Relaxed crystal structures

Na2Si2O5 (P21/c), relaxed in r2SCAN:
{"group": "P2_1/c", "cell": {"a": 4.824, "b": 11.995, "c": 9.633, "beta": 119.44}, "sites": [["Na", "4e", 0.1115, 0.0038, 0.37], ["Na", "4e", 0.3884, 0.5365, 0.6198], ["Si", "4e", 0.1394, 0.1965, 0.9488], ["Si", "4e", 0.4834, 0.6789, 0.1764], ["O", "4e", 0.1364, 0.0739, 0.886], ["O", "4e", 0.2127, 0.727, 0.5734], ["O", "4e", 0.221, 0.2034, 0.3587], ["O", "4e", 0.3748, 0.5531, 0.1345], ["O", "4e", 0.3945, 0.2088, 0.1377]]}

Na2SiO3 (Cmc21), relaxed in r2SCAN:
{"group": "Cmc2_1", "cell": {"a": 10.515, "b": 18.206, "c": 4.792}, "sites": [["Na", "8b", 0.1654, 0.1129, 0.99], ["Na", "8b", 0.1655, 0.4462, 0.0051], ["Na", "8b", 0.1654, 0.2206, 0.5064], ["Si", "4a", 0, 0.0527, 0.4487], ["Si", "4a", 0, 0.3861, 0.5457], ["Si", "4a", 0, 0.2807, 0.0461], ["O", "8b", 0.1298, 0.0962, 0.5048], ["O", "8b", 0.1298, 0.4295, 0.4887], ["O", "8b", 0.1299, 0.2372, 0.9902], ["O", "4a", 0, 0.0287, 0.1098], ["O", "4a", 0, 0.3621, 0.8847], ["O", "4a", 0, 0.3047, 0.385]]}

Na2SiO3 (Pnma), relaxed in r2SCAN:
{"group": "Pnma", "cell": {"a": 4.793, "b": 10.517, "c": 6.065}, "sites": [["Na", "8d", 0.7576, 0.9155, 0.0884], ["Si", "4c", 0.2975, 0.75, 0.9081], ["O", "8d", 0.2408, 0.8798, 0.0385], ["O", "4c", 0.6363, 0.75, 0.8361]]}

Na2Si3O7 (P-421m), relaxed in r2SCAN:
{"group": "P-42_1m", "cell": {"a": 7.426, "c": 5.138}, "sites": [["Na", "4e", 0.3459, 0.1541, 0.5174], ["Si", "2a", 0, 0, 0], ["Si", "4e", 0.1435, 0.3565, 0.9675], ["O", "2c", 0.5, 0, 0.1608], ["O", "4e", 0.1506, 0.3494, 0.2714], ["O", "8f", 0.0875, 0.1625, 0.8264]]}

Na2SiO3 (Cc), relaxed in r2SCAN:
{"group": "Cc", "cell": {"a": 5.418, "b": 11.387, "c": 4.835, "beta": 92.14}, "sites": [["Na", "4a", 0, 0.4061, 0.0267], ["Na", "4a", 0, 0.7583, 0.015], ["Si", "4a", 0.033, 0.0778, -0.0162], ["O", "4a", 0.9315, 0.9621, 0.1644], ["O", "4a", 0.3268, 0.084, 0.008], ["O", "4a", 0.9022, 0.2005, 0.0495]]}

Na2SiO3 (P63mc), relaxed in r2SCAN:
{"group": "P6_3mc", "cell": {"a": 9.838, "c": 5.647}, "sites": [["Na", "6c", 0.8824, 0.1176, 0.425], ["Na", "6c", 0.555, 0.445, 0.4468], ["Si", "6c", 0.2324, 0.7676, 0.4516], ["O", "6c", 0.422, 0.578, 0.3605], ["O", "6c", 0.15, 0.85, 0.3147], ["O", "6c", 0.2267, 0.7733, 0.7317]]}
